Relaxed structures from a DFT study of interstitial O in a stack of monoclinic HfO2(001) between Ti3AlC(001) electrodes

They can include metastable forms and reference structures, such as a clean host or a free molecule. Learned potentials proposed many of the starting structures, and made any amorphous part.

A periodic cell (Al24C16Hf60O121Ti56, net moment 0.4 μB), relaxed in r2SCAN:
277
Lattice="11.465 0 0 0.1213 11.555 0 -0.1703 -0.0264 27.0617" pbc="T T T"
Al 5.281 0.049 0.011
Ti 5.633 3.125 0.008
Ti 2.615 6.077 0.043
Al 8.391 8.849 0.021
Al 11.018 0.047 0.056
Al 8.301 3.107 0.229
Al 5.453 5.799 0.221
Al 2.557 8.819 0.175
Ti 1.097 1.596 1.839
Ti 6.885 10.238 1.835
Ti 3.932 1.58 1.867
Ti 1.123 4.44 1.89
Ti 9.745 7.318 1.933
C 2.481 0.131 1.967
C 8.224 0.119 2.031
Ti 6.777 1.541 2.022
Ti 3.939 4.409 2.04
Ti 1.098 7.293 2.048
Ti 6.929 7.38 1.988
C 5.45 8.775 1.994
C 11.188 8.781 2.004
Ti 4.054 10.246 2.015
Ti 9.73 10.202 1.983
Ti 9.691 1.55 2.056
C 5.394 3.008 2.105
C 11.127 3.007 2.062
Ti 9.75 4.487 2.139
C 2.558 5.89 2.11
C 8.299 5.895 2.088
Ti 4.032 7.308 2.135
Ti 1.144 10.25 2.074
Ti 6.844 4.466 2.239
Ti 8.144 0.043 4.111
Al 5.361 0.118 4.121
Al 11.095 0.145 4.088
Ti 2.554 0.232 4.075
Al 2.531 2.997 4.144
Ti 11.108 8.706 4.097
Al 2.602 8.772 4.106
Al 8.318 8.775 4.12
Ti 5.556 8.86 4.102
Ti 5.308 2.918 4.196
Al 8.276 2.985 4.177
Ti 11.249 3.053 4.16
Ti 2.487 5.773 4.183
Al 5.436 5.897 4.188
Al 11.167 5.887 4.176
Ti 8.361 5.98 4.227
Ti 1.162 10.243 6.021
Ti 9.734 10.183 6.149
C 2.505 0.118 6.176
C 8.238 0.108 6.204
Ti 9.701 1.532 6.157
Ti 6.872 4.435 6.227
Ti 4.034 7.33 6.157
C 5.472 8.781 6.185
C 11.193 8.781 6.194
Ti 4.091 10.272 6.201
Ti 6.768 1.489 6.315
Ti 1.132 1.603 6.295
C 5.42 2.99 6.305
C 11.131 3.003 6.264
Ti 3.944 4.404 6.3
Ti 9.759 4.481 6.291
C 2.571 5.896 6.282
Ti 1.115 7.305 6.26
Ti 6.946 7.381 6.314
Ti 3.96 1.542 6.409
C 8.3 5.895 6.415
Ti 9.751 7.338 6.41
Ti 6.901 10.231 6.376
Ti 1.114 4.457 6.497
Al 2.608 8.882 8.001
Al 11.068 0.008 8.074
Al 8.308 2.912 8.099
Al 5.461 5.873 8.13
Ti 8.316 0.156 8.332
Al 2.596 3.046 8.312
Al 11.12 5.936 8.324
Ti 5.41 8.621 8.275
Ti 11.363 8.906 8.312
Ti 2.412 11.535 8.285
Al 5.33 0.059 8.384
Ti 11.146 2.732 8.398
Ti 5.344 3.211 8.395
Ti 2.716 6.165 8.41
Al 8.442 8.947 8.368
Ti 8.368 5.494 8.616
O 3.549 3.21 9.93
O 10.15 5.829 9.942
O 2.441 0.701 10.031
O 11.483 8.079 10.018
O 8.073 0.956 10.082
O 5.764 8.274 10.129
O 0.282 2.445 10.322
O 5.271 11.443 10.313
O 2.674 6.716 10.436
O 7.572 4.802 10.613
Hf 6.423 6.43 10.941
Hf 1.839 8.487 10.867
Hf 4.033 1.529 11.025
Hf 10.897 4.166 10.962
Hf 7.756 2.773 11.153
Hf 8.903 10.884 11.192
Hf 0.826 0.656 11.3
Hf 3.188 4.926 11.262
Hf 10.137 7.447 11.442
Hf 5.451 9.736 11.445
O 5.791 2.509 11.454
O 10.328 0.476 11.649
O 8.108 7.336 11.632
O 1.2 4.739 11.673
O 3.497 9.4 11.681
O 10.13 9.452 11.793
O 5.097 5.347 12.12
O 9.607 3.129 12.183
O 7.369 10.017 12.326
O 0.631 7.643 12.397
O 1.223 10.248 12.406
O 2.746 0.791 12.458
O 8.039 0.928 12.631
O 3.519 3.178 12.56
O 10.393 5.562 12.573
O 5.796 7.829 12.641
O 0.48 1.652 13.116
O 7.372 3.703 13.127
O 2.855 6.035 13.14
O 5.081 10.821 13.194
Hf 9.917 1.299 13.513
Hf 5.395 3.539 13.47
Hf 3.029 10.461 13.516
Hf 0.822 5.867 13.561
O 9.745 7.939 13.618
Hf 7.722 8.132 13.581
Hf 11.324 9.204 13.802
Hf 9.053 4.555 13.894
Hf 4.508 6.849 13.936
Hf 2.227 2.25 14.006
Hf 6.881 11.496 13.959
O 5.732 1.698 14.242
O 7.904 6.198 14.196
O 10.406 10.986 14.226
O 1.258 4.032 14.326
O 3.537 8.622 14.28
O 9.989 2.893 14.877
O 5.396 5.134 14.868
O 0.894 7.467 14.945
O 7.788 9.786 14.923
O 3.079 0.513 14.984
O 1.607 10.064 15.118
O 8.42 0.838 15.191
O 3.87 3.113 15.19
O 10.761 5.439 15.17
O 6.227 7.747 15.218
O 1.166 1.955 15.819
O 8.086 4.269 15.781
O 3.544 6.592 15.834
O 10.521 8.988 15.841
O 5.901 11.217 15.833
Hf 4.753 1.416 16.142
Hf 0.191 3.762 16.133
Hf 7.091 6.029 16.137
Hf 2.514 8.36 16.121
Hf 9.447 10.683 16.136
Hf 8.51 2.441 16.545
Hf 10.852 7.104 16.511
Hf 1.61 0.109 16.569
Hf 3.934 4.735 16.56
Hf 6.283 9.362 16.578
O 6.489 2.192 16.889
O 1.93 4.503 16.905
O 8.823 6.818 16.867
O 4.264 9.133 16.899
O 11.176 11.456 16.887
O 10.395 2.724 17.498
O 5.835 5.024 17.53
O 1.285 7.331 17.545
O 8.191 9.656 17.545
O 3.517 0.395 17.565
O 8.785 0.565 17.788
O 4.214 2.854 17.783
O 11.125 5.197 17.794
O 6.569 7.488 17.821
O 1.998 9.799 17.809
O 1.246 1.084 18.436
O 8.132 3.471 18.389
O 10.481 8.062 18.398
O 3.586 5.686 18.464
O 5.916 10.326 18.451
Hf 10.693 0.849 18.735
Hf 6.124 3.158 18.734
Hf 1.565 5.466 18.757
Hf 8.473 7.792 18.765
Hf 3.908 10.08 18.772
Hf 2.98 1.821 19.186
Hf 9.86 4.181 19.155
Hf 5.317 6.473 19.198
Hf 0.742 8.751 19.187
Hf 7.662 11.086 19.18
O 6.586 1.334 19.525
O 1.961 3.585 19.499
O 4.309 8.235 19.54
O 8.986 6.014 19.634
O 11.295 10.574 19.574
O 10.748 2.5 20.059
O 1.649 7.086 20.148
O 3.868 0.138 20.167
O 6.251 4.779 20.177
O 8.557 9.405 20.165
O 9.227 0.416 20.372
O 4.664 2.747 20.357
O 0.106 5.042 20.447
O 6.993 7.363 20.424
O 2.429 9.653 20.528
O 8.783 3.861 20.97
O 11.134 8.428 21.023
O 6.635 10.815 21.028
O 1.949 1.501 21.098
O 4.351 6.189 21.082
Hf 5.512 1.015 21.335
Hf 0.983 3.319 21.335
Hf 7.898 5.661 21.43
Hf 3.378 7.955 21.429
Hf 10.269 10.29 21.386
Hf 9.224 2.052 21.717
Hf 4.839 4.332 21.797
Hf 0.218 6.651 21.82
Hf 7.086 8.999 21.825
Hf 2.462 11.235 21.909
O 2.784 3.969 22.111
O 7.262 1.653 22.224
O 5.068 8.754 22.209
O 0.495 10.925 22.351
O 11.108 2.314 22.537
O 9.711 5.99 22.488
O 2.09 6.869 22.683
O 4.23 0.039 22.793
O 6.669 4.643 22.845
O 9.048 9.229 22.766
O 9.544 0.232 22.943
O 5.012 2.462 22.9
O 7.402 7.202 22.975
O 0.528 4.741 23.131
O 2.822 9.351 23.291
O 8.843 3.144 23.592
O 11.31 7.767 23.625
O 4.42 5.314 23.68
O 6.766 10.082 23.687
O 1.927 0.711 23.879
Hf 2.472 4.885 23.924
Hf -0.078 0.84 23.955
Hf 9.292 7.385 24.042
Hf 6.956 2.547 24.079
Hf 4.785 9.795 24.105
Hf 3.76 1.591 24.326
Hf 10.322 4.26 24.28
Hf 6.121 6.187 24.43
Hf 8.633 10.675 24.373
Hf 1.607 8.143 24.493
O 5.318 7.991 24.879
O 7.613 0.821 24.967
O 2.646 3.216 25.028
O 8.147 6.007 25.035
O 11.143 2.582 25.076
O 2.242 6.399 25.187
O 5.344 2.376 25.317
O 10.564 11.248 25.32
O 9.043 8.865 25.417
O 4.292 11.46 25.422
Al 10.899 5.816 26.95
Ti 5.181 8.497 26.914
Ti 2.54 11.442 26.934
Ti 7.928 0.383 26.99
Al 2.419 3.041 26.957
Ti 10.885 3.024 26.975
Ti 7.997 5.698 26.989
Ti 11.041 8.739 26.973

A periodic cell (Al24C16Hf60O121Ti56, net moment 0.7 μB), relaxed in r2SCAN:
277
Lattice="11.465 0 0 0.1213 11.555 0 -0.1703 -0.0264 27.0617" pbc="T T T"
Al 5.286 0.049 0.005
Ti 5.636 3.126 0.002
Ti 2.621 6.079 0.036
Al 8.395 8.845 0.014
Al 11.024 0.047 0.051
Al 8.306 3.108 0.223
Al 5.459 5.8 0.215
Al 2.562 8.821 0.17
Ti 1.102 1.598 1.833
Ti 6.889 10.239 1.827
Ti 3.937 1.58 1.861
Ti 1.128 4.441 1.883
Ti 9.751 7.318 1.927
C 2.485 0.132 1.961
C 8.229 0.119 2.024
Ti 6.782 1.542 2.017
Ti 3.943 4.409 2.033
Ti 1.104 7.295 2.045
Ti 6.934 7.382 1.982
C 5.455 8.776 1.988
C 11.193 8.781 1.998
Ti 4.059 10.247 2.009
Ti 9.734 10.202 1.975
Ti 9.696 1.55 2.051
C 5.399 3.009 2.099
C 11.132 3.008 2.054
Ti 9.754 4.488 2.133
C 2.564 5.891 2.102
C 8.303 5.897 2.084
Ti 4.037 7.309 2.131
Ti 1.148 10.251 2.069
Ti 6.849 4.466 2.234
Ti 8.147 0.043 4.104
Al 5.366 0.12 4.114
Al 11.099 0.147 4.08
Ti 2.561 0.235 4.068
Al 2.536 2.998 4.137
Ti 11.11 8.707 4.091
Al 2.607 8.774 4.099
Al 8.322 8.777 4.112
Ti 5.564 8.865 4.095
Ti 5.311 2.917 4.189
Al 8.28 2.986 4.17
Ti 11.254 3.054 4.152
Ti 2.491 5.771 4.175
Al 5.441 5.898 4.18
Al 11.171 5.888 4.17
Ti 8.368 5.985 4.221
Ti 1.165 10.247 6.012
Ti 9.707 1.533 6.147
Ti 4.039 7.333 6.145
Ti 9.735 10.182 6.144
C 2.509 0.12 6.168
C 8.244 0.111 6.197
Ti 6.876 4.439 6.216
Ti 1.122 7.31 6.247
C 5.478 8.784 6.177
C 11.197 8.784 6.186
Ti 4.097 10.276 6.195
Ti 6.773 1.491 6.308
Ti 1.136 1.606 6.287
C 5.425 2.992 6.295
C 11.136 3.006 6.257
Ti 3.948 4.405 6.292
Ti 9.763 4.483 6.284
C 2.575 5.897 6.265
Ti 6.955 7.388 6.307
Ti 3.967 1.543 6.407
C 8.305 5.897 6.408
Ti 9.757 7.339 6.406
Ti 6.905 10.235 6.373
Ti 1.119 4.458 6.491
Al 2.613 8.88 7.988
Al 11.07 0.01 8.064
Al 8.314 2.915 8.09
Al 5.467 5.877 8.117
Ti 8.32 0.159 8.324
Al 2.596 3.039 8.298
Al 11.127 5.937 8.316
Ti 5.417 8.624 8.267
Ti 11.365 8.911 8.306
Ti 2.414 11.532 8.275
Al 5.335 0.064 8.384
Ti 11.148 2.731 8.39
Ti 5.367 3.219 8.379
Ti 2.722 6.186 8.361
Al 8.447 8.947 8.363
Ti 8.375 5.497 8.607
O 3.49 3.252 9.943
O 10.159 5.827 9.935
O 2.436 0.702 10.02
O 0.028 8.074 10.009
O 8.068 0.948 10.079
O 5.762 8.27 10.124
O 0.282 2.443 10.316
O 5.262 11.448 10.313
O 2.663 6.667 10.389
O 7.574 4.799 10.608
Hf 6.428 6.427 10.933
Hf 1.851 8.458 10.85
Hf 4.022 1.546 11.002
Hf 10.897 4.162 10.956
Hf 7.756 2.767 11.141
Hf 8.906 10.876 11.182
Hf 0.826 0.651 11.291
Hf 3.192 4.925 11.304
O 5.784 2.521 11.432
Hf 10.141 7.445 11.432
Hf 5.452 9.737 11.434
O 10.328 0.473 11.64
O 8.111 7.333 11.623
O 1.199 4.733 11.678
O 3.499 9.379 11.672
O 10.139 9.448 11.781
O 5.102 5.35 12.13
O 9.608 3.124 12.174
O 7.371 10.012 12.315
O 2.756 0.79 12.446
O 0.636 7.633 12.386
O 1.229 10.244 12.398
O 8.039 0.923 12.624
O 3.524 3.179 12.566
O 10.392 5.558 12.568
O 5.802 7.826 12.635
O 0.484 1.645 13.108
O 7.374 3.694 13.12
O 2.857 6.036 13.137
O 5.084 10.804 13.191
Hf 9.917 1.294 13.506
Hf 5.403 3.532 13.472
Hf 3.031 10.455 13.507
Hf 0.813 5.862 13.561
O 9.749 7.937 13.604
Hf 7.726 8.127 13.572
Hf 11.33 9.201 13.791
Hf 9.053 4.549 13.886
Hf 4.52 6.849 13.937
Hf 2.228 2.242 14.003
Hf 6.883 11.487 13.95
O 5.734 1.69 14.233
O 7.907 6.194 14.19
O 10.411 10.981 14.218
O 1.265 4.029 14.324
O 3.54 8.617 14.275
O 9.991 2.889 14.868
O 5.399 5.127 14.867
O 0.896 7.462 14.938
O 7.79 9.78 14.914
O 3.079 0.506 14.976
O 1.609 10.058 15.109
O 8.423 0.832 15.184
O 3.874 3.105 15.188
O 10.763 5.434 15.165
O 6.227 7.74 15.213
O 1.167 1.949 15.813
O 8.086 4.263 15.774
O 3.546 6.587 15.829
O 10.52 8.982 15.831
O 5.904 11.211 15.826
Hf 4.756 1.409 16.138
Hf 0.194 3.757 16.129
Hf 7.094 6.024 16.133
Hf 2.517 8.355 16.116
Hf 9.45 10.678 16.129
Hf 8.512 2.436 16.539
Hf 10.854 7.102 16.505
Hf 1.612 0.103 16.563
Hf 3.937 4.729 16.557
Hf 6.285 9.358 16.573
O 6.492 2.186 16.883
O 1.933 4.494 16.902
O 8.826 6.812 16.862
O 4.267 9.127 16.894
O 11.178 11.448 16.882
O 10.397 2.718 17.491
O 5.838 5.02 17.525
O 1.287 7.326 17.538
O 8.193 9.652 17.538
O 3.518 0.39 17.558
O 8.788 0.561 17.782
O 4.218 2.849 17.78
O 11.128 5.192 17.788
O 6.572 7.483 17.816
O 2.001 9.794 17.803
O 1.249 1.08 18.428
O 8.134 3.468 18.381
O 10.483 8.059 18.392
O 5.918 10.323 18.444
O 3.588 5.682 18.458
Hf 10.695 0.845 18.73
Hf 6.127 3.154 18.73
Hf 1.567 5.461 18.753
Hf 8.475 7.788 18.761
Hf 3.91 10.076 18.768
Hf 9.862 4.177 19.149
Hf 2.982 1.817 19.181
Hf 5.32 6.469 19.194
Hf 0.743 8.747 19.182
Hf 7.665 11.082 19.174
O 6.59 1.331 19.52
O 1.964 3.581 19.496
O 4.313 8.231 19.535
O 8.99 6.011 19.63
O 11.299 10.572 19.571
O 10.75 2.497 20.052
O 1.651 7.083 20.141
O 3.871 0.134 20.161
O 6.253 4.775 20.171
O 8.559 9.401 20.158
O 9.23 0.412 20.367
O 4.667 2.743 20.353
O 0.108 5.038 20.443
O 6.996 7.359 20.419
O 2.432 9.65 20.523
O 8.784 3.857 20.964
O 11.135 8.423 21.017
O 6.636 10.811 21.021
O 1.951 1.497 21.092
O 4.353 6.186 21.076
Hf 5.514 1.011 21.33
Hf 0.986 3.316 21.332
Hf 7.9 5.657 21.426
Hf 3.38 7.951 21.425
Hf 10.272 10.287 21.382
Hf 9.227 2.048 21.711
Hf 4.84 4.329 21.793
Hf 0.221 6.648 21.815
Hf 7.088 8.995 21.82
Hf 2.464 11.232 21.905
O 2.787 3.966 22.108
O 7.265 1.649 22.218
O 5.071 8.75 22.205
O 0.498 10.919 22.349
O 11.112 2.306 22.529
O 9.713 5.984 22.486
O 2.091 6.867 22.676
O 4.232 0.036 22.787
O 6.671 4.64 22.839
O 9.05 9.226 22.76
O 9.547 0.229 22.938
O 5.015 2.459 22.895
O 7.406 7.199 22.97
O 0.53 4.737 23.127
O 2.825 9.349 23.287
O 8.846 3.142 23.585
O 11.311 7.763 23.619
O 4.423 5.313 23.675
O 6.768 10.079 23.68
O 1.93 0.71 23.874
Hf 2.474 4.884 23.92
Hf -0.076 0.84 23.951
Hf 9.295 7.383 24.037
Hf 6.959 2.544 24.073
Hf 4.786 9.793 24.102
Hf 3.762 1.59 24.322
Hf 10.319 4.263 24.275
Hf 6.125 6.185 24.428
Hf 8.634 10.674 24.367
Hf 1.607 8.145 24.49
O 5.32 7.988 24.872
O 7.615 0.82 24.962
O 2.649 3.215 25.023
O 8.157 5.995 25.026
O 11.144 2.585 25.067
O 2.249 6.402 25.179
O 5.347 2.377 25.311
O 10.562 11.251 25.317
O 9.048 8.864 25.41
O 4.295 11.46 25.417
Al 10.904 5.817 26.945
Ti 5.185 8.496 26.908
Ti 2.543 11.443 26.928
Ti 7.933 0.383 26.983
Al 2.423 3.041 26.951
Ti 10.89 3.023 26.968
Ti 8.004 5.7 26.984
Ti 11.047 8.74 26.967

A periodic cell (Al24C16Hf60O120Ti56, net moment 0.7 μB), relaxed in r2SCAN:
276
Lattice="11.465 0 0 0.1213 11.555 0 -0.1703 -0.0264 27.0617" pbc="T T T"
Al 5.286 0.047 0.002
Al 11.024 0.046 0.048
Ti 5.637 3.122 0
Ti 2.62 6.079 0.031
Al 8.397 8.847 0.01
Al 8.305 3.104 0.224
Al 5.461 5.797 0.211
Al 2.563 8.82 0.165
Ti 1.102 1.596 1.83
Ti 6.891 10.236 1.827
Ti 3.937 1.579 1.86
Ti 1.13 4.439 1.881
Ti 9.751 7.317 1.925
C 2.486 0.13 1.96
C 8.229 0.117 2.026
Ti 6.782 1.539 2.017
Ti 3.945 4.409 2.03
Ti 1.106 7.294 2.042
Ti 6.935 7.379 1.979
C 5.456 8.774 1.986
C 11.194 8.78 1.996
Ti 4.06 10.245 2.006
Ti 9.736 10.201 1.973
Ti 9.697 1.548 2.05
C 5.4 3.007 2.099
C 11.133 3.006 2.052
Ti 9.755 4.486 2.132
C 2.565 5.889 2.098
C 8.305 5.895 2.079
Ti 4.038 7.307 2.127
Ti 1.15 10.249 2.066
Ti 6.85 4.465 2.231
Ti 8.149 0.04 4.107
Al 5.367 0.117 4.115
Al 11.1 0.144 4.08
Ti 2.561 0.231 4.068
Al 2.538 2.996 4.136
Ti 11.112 8.707 4.09
Al 2.609 8.772 4.099
Al 8.323 8.775 4.113
Ti 5.564 8.861 4.096
Ti 5.313 2.915 4.189
Al 8.281 2.984 4.17
Ti 11.255 3.05 4.151
Ti 2.494 5.77 4.173
Al 5.442 5.896 4.179
Al 11.173 5.886 4.168
Ti 8.367 5.983 4.22
Ti 1.167 10.244 6.013
Ti 9.707 1.531 6.149
Ti 4.041 7.33 6.148
Ti 9.737 10.18 6.147
C 2.511 0.117 6.168
C 8.245 0.108 6.202
Ti 6.878 4.436 6.219
Ti 1.123 7.306 6.25
C 5.479 8.781 6.179
C 11.198 8.78 6.185
Ti 4.099 10.274 6.198
Ti 6.774 1.488 6.311
Ti 1.137 1.603 6.286
C 5.427 2.99 6.295
C 11.137 3.002 6.255
Ti 3.952 4.404 6.293
Ti 9.765 4.481 6.283
C 2.577 5.894 6.264
Ti 6.954 7.383 6.31
Ti 3.967 1.542 6.408
C 8.307 5.895 6.408
Ti 9.757 7.338 6.406
Ti 6.908 10.23 6.376
Ti 1.124 4.451 6.484
Al 2.615 8.877 7.991
Al 11.073 0.011 8.066
Al 8.316 2.914 8.093
Al 5.469 5.872 8.127
Ti 8.324 0.155 8.331
Al 2.599 3.038 8.3
Al 11.131 5.923 8.309
Ti 5.419 8.62 8.271
Ti 11.367 8.915 8.304
Ti 2.417 11.531 8.275
Al 5.336 0.06 8.387
Ti 11.148 2.735 8.39
Ti 5.375 3.211 8.38
Ti 2.72 6.182 8.361
Al 8.449 8.943 8.369
Ti 8.378 5.497 8.61
O 3.484 3.251 9.948
O 10.184 5.834 9.939
O 2.439 0.693 10.023
O 11.479 8.125 10.027
O 8.078 0.937 10.092
O 5.783 8.267 10.127
O 0.278 2.433 10.319
O 5.264 11.444 10.315
O 2.652 6.658 10.386
O 7.595 4.803 10.621
Hf 1.856 8.458 10.852
Hf 4.023 1.545 11.002
Hf 10.898 4.152 10.96
Hf 6.448 6.431 10.951
Hf 7.761 2.763 11.146
Hf 8.902 10.863 11.197
Hf 0.83 0.646 11.296
Hf 3.192 4.925 11.311
O 5.788 2.521 11.427
Hf 10.163 7.428 11.438
Hf 5.456 9.732 11.439
O 10.336 0.434 11.664
O 1.198 4.723 11.69
O 8.138 7.327 11.66
O 3.505 9.366 11.675
O 10.086 9.408 11.864
O 5.105 5.351 12.131
O 9.614 3.11 12.181
O 7.365 10.009 12.328
O 2.754 0.796 12.447
O 0.637 7.612 12.377
O 1.239 10.241 12.379
O 8.047 0.912 12.633
O 3.527 3.18 12.568
O 10.389 5.554 12.572
O 5.813 7.825 12.638
O 0.482 1.638 13.114
O 7.376 3.683 13.123
O 2.854 6.038 13.139
O 5.082 10.811 13.189
Hf 9.92 1.278 13.521
Hf 5.403 3.533 13.473
Hf 3.032 10.459 13.502
Hf 0.807 5.861 13.567
Hf 7.75 8.125 13.592
O 9.776 7.912 13.771
Hf 11.343 9.202 13.805
Hf 9.051 4.544 13.89
Hf 4.519 6.856 13.934
Hf 2.223 2.246 14.008
Hf 6.882 11.484 13.957
O 5.74 1.692 14.235
O 7.885 6.178 14.177
O 1.265 4.033 14.33
O 3.539 8.619 14.272
O 10.422 10.958 14.259
O 9.988 2.887 14.871
O 5.396 5.132 14.868
O 0.861 7.52 14.925
O 7.794 9.781 14.922
O 3.083 0.517 14.975
O 1.625 10.074 15.107
O 8.44 0.813 15.19
O 3.875 3.108 15.187
O 10.771 5.447 15.162
O 6.228 7.743 15.209
O 1.149 1.943 15.809
O 8.095 4.268 15.784
O 3.529 6.589 15.818
O 5.897 11.21 15.823
Hf 4.754 1.413 16.137
Hf 0.182 3.773 16.137
Hf 7.085 6.02 16.124
Hf 2.515 8.366 16.118
Hf 9.467 10.649 16.128
Hf 10.805 7.215 16.411
Hf 8.514 2.425 16.54
Hf 1.616 0.111 16.562
Hf 3.931 4.735 16.555
Hf 6.284 9.36 16.57
O 8.814 6.867 16.806
O 6.493 2.183 16.881
O 1.934 4.486 16.898
O 4.267 9.124 16.895
O 11.187 11.371 16.903
O 10.394 2.696 17.485
O 5.834 5.02 17.523
O 1.246 7.338 17.5
O 8.189 9.653 17.527
O 3.518 0.393 17.557
O 8.792 0.561 17.789
O 4.218 2.851 17.777
O 11.129 5.155 17.798
O 6.574 7.481 17.814
O 2.012 9.796 17.806
O 10.463 8.137 18.298
O 1.244 1.09 18.418
O 8.133 3.463 18.379
O 3.58 5.698 18.443
O 5.919 10.325 18.439
Hf 10.692 0.84 18.73
Hf 6.126 3.154 18.726
Hf 1.547 5.464 18.733
Hf 8.472 7.796 18.744
Hf 3.912 10.078 18.77
Hf 9.864 4.173 19.142
Hf 2.977 1.823 19.178
Hf 5.313 6.468 19.188
Hf 0.732 8.753 19.154
Hf 7.664 11.085 19.169
O 6.589 1.331 19.518
O 1.966 3.59 19.495
O 4.317 8.235 19.535
O 8.995 6.021 19.604
O 11.314 10.58 19.583
O 10.748 2.493 20.051
O 1.638 7.093 20.115
O 8.554 9.401 20.146
O 3.869 0.139 20.158
O 6.253 4.777 20.165
O 9.23 0.408 20.367
O 4.666 2.745 20.35
O 0.105 5.038 20.442
O 6.995 7.359 20.415
O 2.432 9.651 20.521
O 8.785 3.863 20.962
O 11.106 8.411 20.976
O 6.633 10.812 21.017
O 1.944 1.496 21.085
O 4.344 6.183 21.066
Hf 5.512 1.012 21.328
Hf 0.984 3.319 21.327
Hf 7.901 5.662 21.415
Hf 3.378 7.954 21.417
Hf 10.273 10.287 21.378
Hf 9.225 2.052 21.708
Hf 4.84 4.331 21.789
Hf 0.214 6.653 21.799
Hf 7.084 8.996 21.813
Hf 2.459 11.232 21.901
O 2.786 3.961 22.107
O 7.264 1.649 22.216
O 5.068 8.747 22.203
O 0.495 10.911 22.353
O 11.109 2.311 22.526
O 9.712 5.99 22.475
O 2.085 6.868 22.661
O 4.227 0.037 22.784
O 6.671 4.647 22.829
O 9.046 9.229 22.752
O 9.546 0.232 22.936
O 5.015 2.46 22.893
O 7.405 7.202 22.967
O 0.527 4.741 23.123
O 2.823 9.348 23.285
O 8.842 3.143 23.582
O 11.308 7.779 23.596
O 4.422 5.315 23.67
O 6.764 10.082 23.676
O 1.926 0.714 23.869
Hf -0.08 0.844 23.949
Hf 2.471 4.884 23.914
Hf 9.295 7.388 24.028
Hf 6.957 2.542 24.071
Hf 4.785 9.791 24.099
Hf 3.759 1.59 24.317
Hf 10.314 4.27 24.27
Hf 6.128 6.183 24.418
Hf 8.631 10.675 24.361
Hf 1.601 8.144 24.48
O 5.326 7.987 24.871
O 7.613 0.82 24.961
O 2.648 3.217 25.021
O 8.163 5.992 25.017
O 11.138 2.59 25.064
O 2.246 6.403 25.172
O 5.345 2.374 25.31
O 10.558 11.256 25.315
O 9.043 8.865 25.404
O 4.291 11.459 25.414
Al 2.424 3.041 26.948
Al 10.907 5.818 26.943
Ti 5.189 8.496 26.904
Ti 2.545 11.443 26.926
Ti 7.933 0.379 26.983
Ti 10.888 3.027 26.966
Ti 8.007 5.694 26.977
Ti 11.048 8.734 26.966
